Relaxed structures: P-62m Pt2Ge(11-21) on Pnma NiSi(111)

2 cells of Pt2Ge(11-21) on 3 of NiSi(111), with [1-213] along [10-1]; the film is strained by +1.1% and −0.8% in the plane and −0.1% along its normal. The learned potential PET-MAD placed the film on the substrate, for up to three pairs of terminations. DFT then relaxed up to 6 Å on each side of the interface, with the rest of the substrate held and the rest of the film rigid, and the same atoms of each slab alone.

The interface (30 Ge, 60 Ni, 60 Pt and 60 Si atoms), relaxed in r2SCAN+rVV10:
210
Lattice="4.2806 6.2264 0 -14.0121 6.2264 0 0 0 38.4" pbc="T T F"
Si -3.016 2.707 7.516
Si -10.931 8.934 7.516
Si -4.833 8.934 7.516
Ni -1.384 1.145 7.708
Si -10.892 5.717 7.685
Si -4.794 5.717 7.685
Si 1.303 5.717 7.685
Si -13.231 6.461 7.697
Si -7.133 6.461 7.697
Si -1.036 6.461 7.697
Ni -9.298 7.371 7.708
Ni -3.2 7.371 7.708
Ni -8.671 4.868 7.958
Ni -2.573 4.868 7.958
Ni -10.488 11.094 7.958
Si -6.825 3.432 8.087
Si -0.727 3.432 8.087
Si -8.642 9.659 8.087
Ni -4.67 3.71 8.824
Ni 1.428 3.71 8.824
Ni -6.487 9.936 8.824
Ni -11.625 7.452 9.145
Ni -5.527 7.452 9.145
Ni 0.571 7.452 9.145
Si -1.451 1.576 9.889
Si -9.366 7.802 9.889
Si -3.268 7.802 9.889
Ni -13.772 6.249 10.057
Ni -7.674 6.249 10.057
Ni -1.576 6.249 10.057
Si -9.07 4.47 10.204
Si -2.973 4.47 10.204
Si -11.515 5.456 10.239
Si -5.417 5.456 10.239
Si 0.68 5.456 10.239
Si -10.887 10.696 10.204
Ni -6.819 3.718 10.455
Ni -0.721 3.718 10.455
Ni -8.636 9.944 10.455
Si 0.983 2.192 10.601
Si -6.931 8.418 10.601
Si -0.833 8.418 10.601
Ni -2.88 2.489 11.375
Ni -10.795 8.715 11.375
Ni -4.697 8.715 11.375
Ni -9.827 6.234 11.609
Ni -3.729 6.234 11.609
Ni 2.368 6.234 11.609
Si -13.677 6.536 12.337
Si -7.58 6.536 12.337
Si -1.482 6.536 12.337
Ni -5.871 5.009 12.548
Ni 0.227 5.009 12.548
Ni -7.688 11.235 12.548
Si -7.279 3.246 12.691
Si -1.182 3.246 12.691
Si -9.096 9.472 12.691
Si -3.622 4.249 12.75
Si 2.475 4.249 12.75
Si -5.439 10.476 12.75
Ni -5.031 2.486 12.893
Ni 1.067 2.486 12.893
Ni -6.848 8.712 12.893
Si -11.237 7.185 13.105
Si -5.139 7.185 13.105
Si 0.959 7.185 13.105
Ni -1.083 1.255 13.812
Ni -8.991 7.495 13.835
Ni -2.894 7.482 13.826
Ni -8 5.011 14.097
Ni -1.919 4.997 14.089
Ni -9.81 11.214 14.095
Si 0.32 5.291 14.82
Si -11.877 5.301 14.86
Si -5.794 5.311 14.869
Ni 2.024 3.747 15.014
Ni -4.092 3.769 15.007
Ni -5.896 9.999 14.995
Si 0.636 1.967 15.171
Si -1.843 3 15.238
Si -7.308 8.24 15.223
Si -1.19 8.219 15.186
Si -3.639 9.236 15.224
Si -9.764 9.231 15.293
Ni 1.061 7.446 15.383
Ni -11.138 7.456 15.407
Ni -5.059 7.472 15.394
Si 2.774 5.924 15.522
Si -9.386 5.981 15.577
Si -3.342 5.955 15.563
Ni -1.1 6.227 16.332
Ni -13.267 6.21 16.413
Ni -0.145 3.78 16.542
Ni -7.141 6.27 16.463
Ni -6.225 3.744 16.608
Ni -8.114 10.003 16.624
Si -5.856 10.442 17.213
Si -4.004 4.116 17.277
Si 2.115 4.114 17.291
Ni -4.105 8.814 17.426
Ni -2.292 2.557 17.49
Si -0.11 1.775 17.591
Ni -10.18 8.83 17.623
Ni 2.731 6.301 17.694
Si 0.557 7.05 17.689
Si -1.966 7.957 17.746
Ni -9.409 6.311 17.81
Ni -3.351 6.256 17.797
Si -11.639 7.09 17.803
Si -7.953 8.058 17.791
Si -5.525 7.155 17.871
Si -1.624 4.679 18.029
Si -7.758 4.667 18.089
Si -9.652 11.01 18.307
Ni -7.403 11.311 18.646
Ni -5.529 5.096 18.717
Ni 0.619 5.061 18.683
Ni -4.54 2.586 18.77
Ni 1.51 2.62 18.866
Ni -6.23 9.075 18.877
Pt -3.72 9.431 20.001
Pt -2.117 7.291 20.075
Pt -8.448 7.788 20.137
Ge -0.289 1.807 20.238
Pt -1.411 4.643 20.331
Pt 2.712 5.868 20.264
Pt -2.687 2.233 20.407
Pt -9.776 5.279 20.353
Ge -3.763 5.378 20.404
Pt -5.455 7.248 20.427
Ge -10.706 8.78 20.436
Ge -7.21 5.568 20.519
Pt -12.107 6.805 20.534
Pt -9.032 10.564 20.592
Pt -5.243 3.493 20.938
Ge 0.285 6.345 20.869
Pt 1.044 3.736 21.138
Ge -6.775 9.456 21.132
Ge -2.918 8.737 22.448
Ge -9.94 11.922 22.534
Ge -10.4 6.205 22.596
Pt -1.091 1.962 22.714
Ge -3.399 3.097 22.701
Pt -8.116 5.01 22.718
Pt -3.866 6.391 22.688
Pt -10.727 9.546 22.819
Pt -0.807 7.426 22.868
Pt 1.608 5.775 23.04
Pt -8.541 7.779 23.003
Pt -5.34 8.781 23.043
Pt -1.573 4.722 23.09
Pt -7.739 10.535 23.126
Pt -12.508 7.198 23.432
Ge 0.724 3.416 23.635
Pt -5.582 4.125 23.609
Ge -6.307 6.524 23.581
Ge -2.23 6.12 24.936
Ge 1.568 7.093 25.04
Ge -9.194 9.127 24.976
Ge -5.452 10.203 25.015
Pt -3.256 3.67 25.149
Pt 3.766 5.606 25.14
Pt -10.262 6.783 25.149
Pt -3.24 8.719 25.14
Pt 0.167 4.953 25.485
Pt -4.583 6.223 25.545
Pt -6.839 8.066 25.485
Pt -11.589 9.336 25.545
Pt -0.772 2.214 25.55
Pt -7.778 5.327 25.55
Pt -0.645 7.685 25.92
Pt -7.651 10.798 25.92
Ge -5.643 3.907 26.081
Ge -12.649 7.02 26.081
Ge 2.239 4.703 27.348
Ge -4.767 7.817 27.348
Ge -1.587 3.565 27.389
Ge -8.594 6.678 27.389
Pt -2.51 6.149 27.468
Pt 1.715 7.356 27.514
Pt -9.516 9.262 27.468
Pt -5.291 10.47 27.514
Pt 0.912 2.461 27.87
Pt -6.094 5.574 27.87
Pt -3.934 3.772 28.029
Pt -10.94 6.886 28.029
Pt -2.843 9.134 28.013
Pt -9.849 12.247 28.013
Pt 0.031 5.112 28.328
Pt -6.975 8.225 28.328
Ge -0.671 7.59 28.444
Ge -7.678 10.703 28.444
Pt -1.827 3.302 29.93
Pt 2.567 4.502 29.881
Pt -8.833 6.415 29.93
Pt -4.439 7.615 29.881
Ge -0.841 0.675 30.236
Ge -7.847 3.788 30.236
Pt -5.431 2.837 30.308
Ge -3.888 4.884 30.262
Pt -12.437 5.95 30.308
Pt -1.891 6.281 30.311
Pt 0.995 7.075 30.322
Ge -10.894 7.997 30.262
Pt -8.897 9.394 30.311
Pt -6.011 10.188 30.322
Pt 0.785 2.46 30.592
Pt -6.221 5.573 30.592
Ge 0.093 4.803 30.888
Ge -6.913 7.916 30.888

The strained slab of P-62m Pt2Ge(11-21) alone (30 Ge and 60 Pt atoms), relaxed in r2SCAN+rVV10:
90
Lattice="4.2806 6.2264 0 -14.0121 6.2264 0 0 0 24" pbc="T T F"
Pt -1.086 4.849 6.697
Pt -8.093 7.962 6.697
Ge -0.245 2.5 6.843
Ge -7.251 5.613 6.843
Ge -3.197 6.029 6.756
Ge -10.203 9.143 6.756
Pt -2.844 2.542 6.942
Pt -9.85 5.655 6.943
Pt -1.341 7.774 6.935
Pt -8.347 10.887 6.936
Pt 1.654 4.03 6.964
Pt -5.352 7.143 6.964
Pt -5.078 4.24 7.091
Ge 0.811 6.377 7.094
Pt 3.42 6.36 7.065
Pt -12.084 7.354 7.091
Ge -6.195 9.491 7.094
Pt -3.586 9.473 7.066
Ge -3.407 3.692 9.016
Ge -10.412 6.808 9.016
Ge -2.631 8.309 9.04
Ge -9.636 11.424 9.04
Pt -1.238 2.094 9.195
Pt -8.245 5.208 9.196
Pt -3.896 6.223 9.262
Pt -10.9 9.338 9.263
Pt -1.307 5.009 9.436
Pt 1.757 5.641 9.369
Pt -8.311 8.125 9.435
Pt -5.25 8.752 9.369
Pt -0.188 7.659 9.525
Pt -7.192 10.775 9.525
Ge 0.655 3.424 9.993
Pt -5.76 4.038 9.985
Ge -6.352 6.536 9.993
Pt -12.765 7.153 9.985
Ge -2.297 5.943 11.426
Ge 1.481 6.971 11.404
Ge -9.302 9.056 11.426
Ge -5.525 10.084 11.404
Pt -3.358 3.582 11.583
Pt 3.664 5.517 11.574
Pt -10.364 6.695 11.583
Pt -3.342 8.631 11.574
Pt 0.065 4.865 11.919
Pt -6.941 7.978 11.919
Pt -0.874 2.125 11.984
Pt -7.88 5.239 11.984
Pt -4.685 6.135 11.979
Pt -11.691 9.248 11.979
Pt -0.747 7.597 12.354
Pt -7.753 10.71 12.354
Ge -5.745 3.819 12.514
Ge -12.751 6.932 12.514
Ge -1.689 3.476 13.823
Ge 2.137 4.615 13.782
Ge -8.695 6.59 13.823
Ge -4.869 7.728 13.782
Pt -2.612 6.061 13.902
Pt 1.613 7.268 13.948
Pt -9.618 9.174 13.902
Pt -5.393 10.381 13.948
Pt 0.81 2.372 14.304
Pt -6.196 5.486 14.304
Pt 4.061 5.932 14.447
Pt -2.945 9.045 14.447
Pt -4.036 3.684 14.463
Pt -11.042 6.797 14.463
Pt -0.071 5.023 14.762
Pt -7.077 8.136 14.762
Ge -0.773 7.502 14.878
Ge -7.779 10.615 14.878
Pt 2.466 4.413 16.315
Pt -4.54 7.527 16.315
Pt -1.929 3.213 16.364
Pt -8.935 6.327 16.364
Ge -0.943 0.587 16.671
Pt -5.532 2.749 16.742
Ge -7.948 3.7 16.671
Ge -3.99 4.795 16.696
Pt -12.539 5.862 16.742
Pt -1.993 6.193 16.744
Ge -10.996 7.909 16.696
Pt -8.999 9.306 16.744
Pt 0.893 6.987 16.756
Pt -6.113 10.1 16.756
Pt 0.683 2.371 17.026
Pt -6.323 5.484 17.026
Ge -0.009 4.715 17.322
Ge -7.015 7.828 17.322

The interface (30 Ge, 60 Ni, 60 Pt and 60 Si atoms), relaxed in r2SCAN+rVV10:
210
Lattice="4.2806 6.2264 0 -14.0121 6.2264 0 0 0 38.4" pbc="T T F"
Ni -11.272 7.168 7.355
Ni -5.175 7.168 7.355
Ni 0.923 7.168 7.355
Si -1.191 1.406 7.644
Si -9.106 7.633 7.644
Si -3.008 7.633 7.644
Si -11.307 5.046 7.83
Si -5.209 5.046 7.83
Si 0.888 5.046 7.83
Si -8.976 4.424 7.973
Si -2.879 4.424 7.973
Ni -13.497 6.068 7.963
Ni -7.399 6.068 7.963
Ni -1.302 6.068 7.963
Si -10.793 10.65 7.973
Ni -6.794 3.553 8.226
Ni -0.696 3.553 8.226
Ni -8.611 9.779 8.226
Si 1.106 2.139 8.3
Si -6.808 8.365 8.3
Si -0.711 8.365 8.3
Ni -2.784 2.45 9.162
Ni -10.699 8.677 9.162
Ni -4.601 8.677 9.162
Ni -9.773 6.186 9.372
Ni -3.675 6.186 9.372
Ni 2.422 6.186 9.372
Si -13.656 6.534 10.123
Si -7.558 6.534 10.123
Si -1.461 6.534 10.123
Ni -5.838 5 10.269
Ni 0.259 5 10.269
Ni -7.655 11.226 10.269
Si -7.236 3.247 10.481
Si -1.139 3.247 10.481
Si -3.595 4.207 10.485
Si 2.502 4.207 10.485
Si -9.053 9.473 10.481
Si -5.412 10.433 10.485
Ni -5.005 2.459 10.653
Ni 1.093 2.459 10.653
Ni -6.822 8.685 10.653
Si -11.21 7.145 10.843
Si -5.112 7.145 10.843
Si 0.985 7.145 10.843
Ni -1.063 1.245 11.597
Ni -8.978 7.471 11.597
Ni -2.88 7.471 11.597
Ni -8.003 4.991 11.86
Ni -1.905 4.991 11.86
Ni -9.82 11.217 11.86
Si -11.86 5.287 12.567
Si -5.763 5.287 12.567
Si 0.335 5.287 12.567
Ni -4.054 3.76 12.778
Ni 2.044 3.76 12.778
Ni -5.871 9.986 12.778
Si 0.635 1.997 12.922
Si -7.279 8.223 12.922
Si -1.182 8.223 12.922
Si -1.805 3 12.981
Si -9.72 9.226 12.981
Si -3.622 9.226 12.981
Ni -11.129 7.463 13.124
Ni -5.031 7.463 13.124
Ni 1.067 7.463 13.124
Si -9.42 5.936 13.335
Si -3.322 5.936 13.335
Si 2.776 5.936 13.335
Ni -13.269 6.229 14.072
Ni -7.16 6.249 14.065
Ni -1.075 6.234 14.06
Ni -0.098 3.748 14.299
Ni -6.194 3.775 14.337
Ni -8.01 9.985 14.323
Si 2.156 4.033 15.052
Si -3.961 4.085 15.069
Si -5.802 10.354 15.106
Ni -2.247 2.512 15.249
Ni -10.168 8.738 15.278
Ni -4.093 8.79 15.254
Si -5.469 7.005 15.442
Si 0.625 7.01 15.39
Si -7.921 7.994 15.441
Si -1.848 7.996 15.435
Si -0.007 1.749 15.478
Si -11.593 6.981 15.46
Ni -3.237 6.24 15.613
Ni 2.873 6.195 15.618
Ni -9.348 6.255 15.631
Si -1.533 4.686 15.766
Si -7.588 4.776 15.815
Si -9.396 10.914 15.823
Ni 0.718 5.005 16.474
Ni -5.324 5.059 16.674
Ni 1.683 2.518 16.836
Ni -4.444 2.565 16.754
Ni -11.397 5.101 16.78
Ni -6.251 8.794 16.785
Si -2.197 2.844 17.531
Si -3.985 9.225 17.486
Si -10.132 9.04 17.634
Ni -0.485 1.33 17.695
Ni -8.351 7.571 17.659
Ni -2.234 7.624 17.673
Si -0.096 6.743 17.822
Si 2.426 5.66 17.933
Ni -1.465 5.02 17.967
Si -3.605 5.868 17.976
Si -6.18 6.834 18.012
Ni -9.403 11.289 17.988
Ni -7.621 5.107 18.056
Si 0.212 3.52 18.221
Si -9.845 6.051 18.196
Si -12.316 6.868 18.208
Si -5.877 3.498 18.322
Si -7.763 9.675 18.291
Ni -3.653 3.878 18.847
Ni -5.58 10.144 18.888
Ni 2.385 3.688 19.057
Pt 1.594 7.414 19.275
Pt -4.387 7.714 19.252
Pt -9.181 8.661 19.982
Pt -0.054 4.434 20.345
Pt -2.467 5.808 20.312
Pt -7.06 6.661 20.268
Pt -12.231 7.603 20.438
Ge -8.061 4.281 20.476
Pt -9.739 11.493 20.53
Ge -0.685 2.013 20.631
Pt -5.607 3.867 20.63
Pt -9.954 6.023 20.633
Ge -0.618 7.604 20.577
Ge -7.466 10.522 20.697
Pt -2.987 3.071 21.207
Ge -4.774 6.375 21.315
Ge 2.158 3.913 21.368
Pt -5.613 8.938 21.366
Ge -9.482 7.534 22.578
Ge -13.137 6.538 22.677
Ge -6.289 2.916 22.844
Pt -1.239 6.643 22.777
Pt -8.329 4.549 22.926
Pt -8.222 9.679 22.871
Pt -1.278 1.579 22.962
Ge -2.54 4.588 22.982
Pt -7.104 7.089 23.112
Pt -0.002 4.097 23.195
Pt -11.709 8.528 23.211
Pt 3.326 4.982 23.255
Pt -5.105 5.06 23.313
Pt -3.946 7.741 23.273
Pt -10.957 5.76 23.625
Ge 1.124 6.303 23.742
Pt -3.935 2.501 23.793
Ge -5.944 9.459 23.858
Ge 0.135 2.593 25.145
Ge -6.922 5.773 25.18
Ge -10.112 9.836 25.173
Pt -6.343 2.905 25.347
Pt -2.078 4.083 25.338
Pt -13.349 6.019 25.347
Ge -3.108 6.766 25.273
Pt -9.084 7.196 25.338
Pt -1.821 1.249 25.748
Pt -8.827 4.362 25.748
Pt 1.521 4.735 25.684
Pt -0.735 6.579 25.743
Pt -5.485 7.849 25.684
Pt -7.741 9.692 25.743
Pt -4.673 5.117 26.119
Pt -11.68 8.23 26.119
Ge -3.956 2.668 26.279
Ge -10.962 5.782 26.279
Ge -0.551 4.985 27.547
Ge -7.557 8.098 27.547
Ge 3.275 6.124 27.587
Ge -3.731 9.237 27.587
Pt -0.027 2.332 27.713
Pt -7.033 5.446 27.713
Pt -2.808 6.653 27.666
Pt -9.814 9.766 27.666
Pt 0.776 7.228 28.069
Pt -6.231 10.341 28.069
Pt -5.665 2.803 28.227
Pt -2.476 3.668 28.211
Pt -12.671 5.916 28.227
Pt -9.482 6.781 28.211
Pt 1.657 4.577 28.526
Pt -5.349 7.69 28.526
Ge -4.647 5.212 28.642
Ge -11.653 8.325 28.642
Pt -0.88 5.187 30.079
Pt 3.515 6.387 30.128
Pt -7.886 8.3 30.079
Pt -3.491 9.5 30.128
Ge -1.752 2.787 30.435
Ge -8.758 5.9 30.435
Pt 0.693 2.613 30.52
Pt -4.168 3.739 30.506
Pt -6.313 5.727 30.52
Pt -3.427 6.521 30.509
Pt -11.174 6.852 30.506
Ge -1.43 7.918 30.461
Pt -10.433 9.634 30.509
Ge -8.436 11.031 30.461
Pt 0.903 7.229 30.79
Pt -6.103 10.342 30.79
Ge 1.595 4.885 31.087
Ge -5.412 7.999 31.087

The interface (30 Ge, 60 Ni, 60 Pt and 60 Si atoms), relaxed in r2SCAN+rVV10:
210
Lattice="4.2806 6.2264 0 -14.0121 6.2264 0 0 0 38.4" pbc="T T F"
Ni -4.497 3.507 7.272
Ni 1.601 3.507 7.272
Ni -6.314 9.733 7.272
Ni -11.343 7.321 7.669
Ni -5.246 7.321 7.669
Ni 0.852 7.321 7.669
Si -1.274 1.474 8.032
Si -9.189 7.7 8.032
Si -3.091 7.7 8.032
Si -11.433 5.252 8.332
Si -5.335 5.252 8.332
Si 0.762 5.252 8.332
Si -8.956 4.412 8.387
Si -2.858 4.412 8.387
Ni -13.59 6.112 8.4
Ni -7.493 6.112 8.4
Ni -1.395 6.112 8.4
Si -10.773 10.638 8.387
Ni -6.799 3.598 8.688
Ni -0.702 3.598 8.688
Ni -8.616 9.825 8.688
Si 1.026 2.068 8.824
Si -6.889 8.295 8.824
Si -0.791 8.295 8.824
Ni -2.786 2.448 9.625
Ni -10.7 8.675 9.625
Ni -4.603 8.675 9.625
Ni -9.802 6.184 9.753
Ni -3.705 6.184 9.753
Ni 2.393 6.184 9.753
Si -13.675 6.51 10.59
Si -7.578 6.51 10.59
Si -1.48 6.51 10.59
Ni -5.837 5.004 10.729
Ni 0.26 5.004 10.729
Ni -7.654 11.231 10.729
Si -7.235 3.248 10.925
Si -1.138 3.248 10.925
Si -3.593 4.221 10.918
Si 2.504 4.22 10.918
Si -9.052 9.474 10.925
Si -5.41 10.447 10.918
Ni -5.003 2.46 11.098
Ni 1.095 2.46 11.098
Ni -6.82 8.687 11.098
Si -11.204 7.143 11.288
Si -5.106 7.142 11.288
Si 0.991 7.143 11.288
Ni -1.069 1.246 12.044
Ni -8.983 7.473 12.044
Ni -2.886 7.473 12.044
Ni -8.005 4.987 12.312
Ni -1.907 4.987 12.312
Ni -9.822 11.213 12.312
Si -11.86 5.287 13.018
Si -5.763 5.287 13.018
Si 0.335 5.287 13.018
Ni -4.054 3.76 13.229
Ni 2.044 3.76 13.229
Ni -5.871 9.986 13.229
Si 0.635 1.997 13.372
Si -1.805 3 13.431
Si -7.279 8.223 13.372
Si -1.182 8.223 13.372
Si -9.72 9.226 13.431
Si -3.622 9.226 13.431
Ni -11.129 7.463 13.575
Ni -5.031 7.463 13.575
Ni 1.067 7.463 13.575
Si -9.437 5.923 13.789
Si -3.326 5.927 13.815
Si 2.765 5.934 13.808
Ni -13.29 6.226 14.488
Ni -7.183 6.229 14.485
Ni -1.068 6.23 14.518
Ni -0.101 3.749 14.783
Ni -6.197 3.756 14.765
Ni -8.017 9.993 14.767
Si -3.959 4.056 15.546
Si 2.155 4.08 15.512
Si -5.809 10.279 15.54
Ni -10.163 8.747 15.707
Ni -4.081 8.744 15.711
Ni -2.258 2.505 15.77
Si -0.018 1.742 15.893
Si -11.588 6.97 15.86
Si -5.506 7.004 15.854
Si 0.638 6.967 15.876
Si -7.939 7.976 15.882
Si -1.829 7.981 15.901
Ni -9.36 6.212 16.051
Ni -3.259 6.223 16.098
Ni 2.877 6.222 16.126
Si -7.644 4.699 16.19
Si -9.405 10.935 16.245
Si -1.507 4.689 16.271
Ni -5.386 5.061 17.02
Ni 1.689 2.536 17.146
Ni 0.777 5.003 17.07
Ni -7.173 11.261 17.139
Ni -6.252 8.732 17.211
Ni -4.421 2.53 17.295
Si -10.173 9.11 18.007
Si -4.062 9.165 18.014
Si -2.107 2.781 18.115
Ni -8.375 7.578 18.07
Ni -2.33 7.583 18.147
Ni -0.353 1.349 18.214
Ni -7.562 5.088 18.343
Si -0.224 6.749 18.256
Si -9.713 5.749 18.408
Ni -1.527 4.973 18.458
Si -3.716 5.82 18.51
Si 2.518 5.861 18.501
Si -6.127 6.767 18.527
Si -12.167 6.859 18.46
Ni -9.396 11.293 18.463
Si -5.938 3.532 18.741
Si -7.69 9.661 18.749
Si 0.521 3.405 18.846
Pt -3.657 3.745 19.625
Pt -5.61 8.766 19.819
Pt -10.386 7.582 19.863
Pt 0.763 5.583 20.024
Pt -1.889 1.629 20.427
Ge -3.256 8.13 20.384
Ge -10.241 10.36 20.456
Pt -8.899 5.085 20.561
Pt -13.279 6.615 20.639
Pt -1.855 6.15 20.759
Pt -4.834 6.216 20.754
Pt 1.598 3.105 21.05
Pt -6.257 3.85 21.085
Ge -0.129 7.979 21.099
Pt -8.038 9.346 21.096
Ge -0.899 3.736 21.263
Ge -11.27 5.414 21.322
Ge -7.342 6.908 21.294
Ge 3.267 6.591 22.651
Ge -4.426 4.954 22.924
Ge -3.727 9.602 22.882
Pt -10.09 10.319 22.947
Pt -3 1.833 23.077
Pt 1.243 5.174 23.147
Pt -3.215 7.13 23.066
Ge -11.431 8.262 23.072
Pt -5.921 8.309 23.06
Pt -9.848 4.966 23.221
Pt -8.975 7.671 23.211
Pt -1.996 4.578 23.261
Pt 0.06 2.573 23.382
Pt -6.842 5.627 23.354
Pt -12.635 6.213 23.564
Pt -5.607 2.988 23.811
Ge -0.733 6.745 23.834
Ge -7.728 9.951 23.89
Ge -4.885 7.442 25.209
Ge -1.611 3.228 25.283
Ge 2.133 4.359 25.288
Ge -8.605 6.37 25.275
Pt -3.807 4.701 25.422
Pt 3.214 6.637 25.431
Pt -10.813 7.814 25.422
Pt -3.792 9.75 25.431
Pt -3.551 1.867 25.832
Pt -10.556 4.98 25.832
Pt -0.208 5.353 25.768
Pt -2.465 7.197 25.827
Pt -7.215 8.466 25.768
Pt -9.471 10.31 25.827
Pt 0.603 2.622 26.202
Pt -6.403 5.735 26.202
Ge -5.686 3.287 26.363
Ge -12.692 6.4 26.363
Ge -2.28 5.603 27.631
Ge -9.286 8.716 27.631
Pt 2.469 4.157 27.75
Ge 1.546 6.742 27.671
Pt -4.537 7.271 27.75
Ge -5.46 9.855 27.671
Pt -1.757 2.95 27.797
Pt -8.763 6.064 27.797
Pt -0.954 7.846 28.152
Pt -7.96 10.959 28.152
Pt -0.388 0.308 28.311
Pt -7.394 3.421 28.311
Pt -4.205 4.286 28.295
Pt -11.211 7.399 28.295
Pt -0.072 5.195 28.61
Pt -7.078 8.308 28.61
Ge 0.63 2.717 28.726
Ge -6.376 5.83 28.726
Pt -2.609 5.805 30.163
Pt 1.785 7.005 30.212
Pt -9.615 8.918 30.163
Pt -5.221 10.118 30.212
Ge -3.482 3.405 30.519
Ge -10.488 6.518 30.519
Ge -3.16 8.536 30.544
Ge -10.166 11.649 30.544
Pt -1.037 3.231 30.604
Pt 1.85 4.025 30.593
Pt -5.898 4.356 30.59
Pt -8.043 6.345 30.604
Pt -5.156 7.138 30.593
Pt -12.904 7.47 30.59
Pt -0.826 7.847 30.874
Pt -7.833 10.96 30.874
Ge -0.135 5.503 31.171
Ge -7.141 8.617 31.171
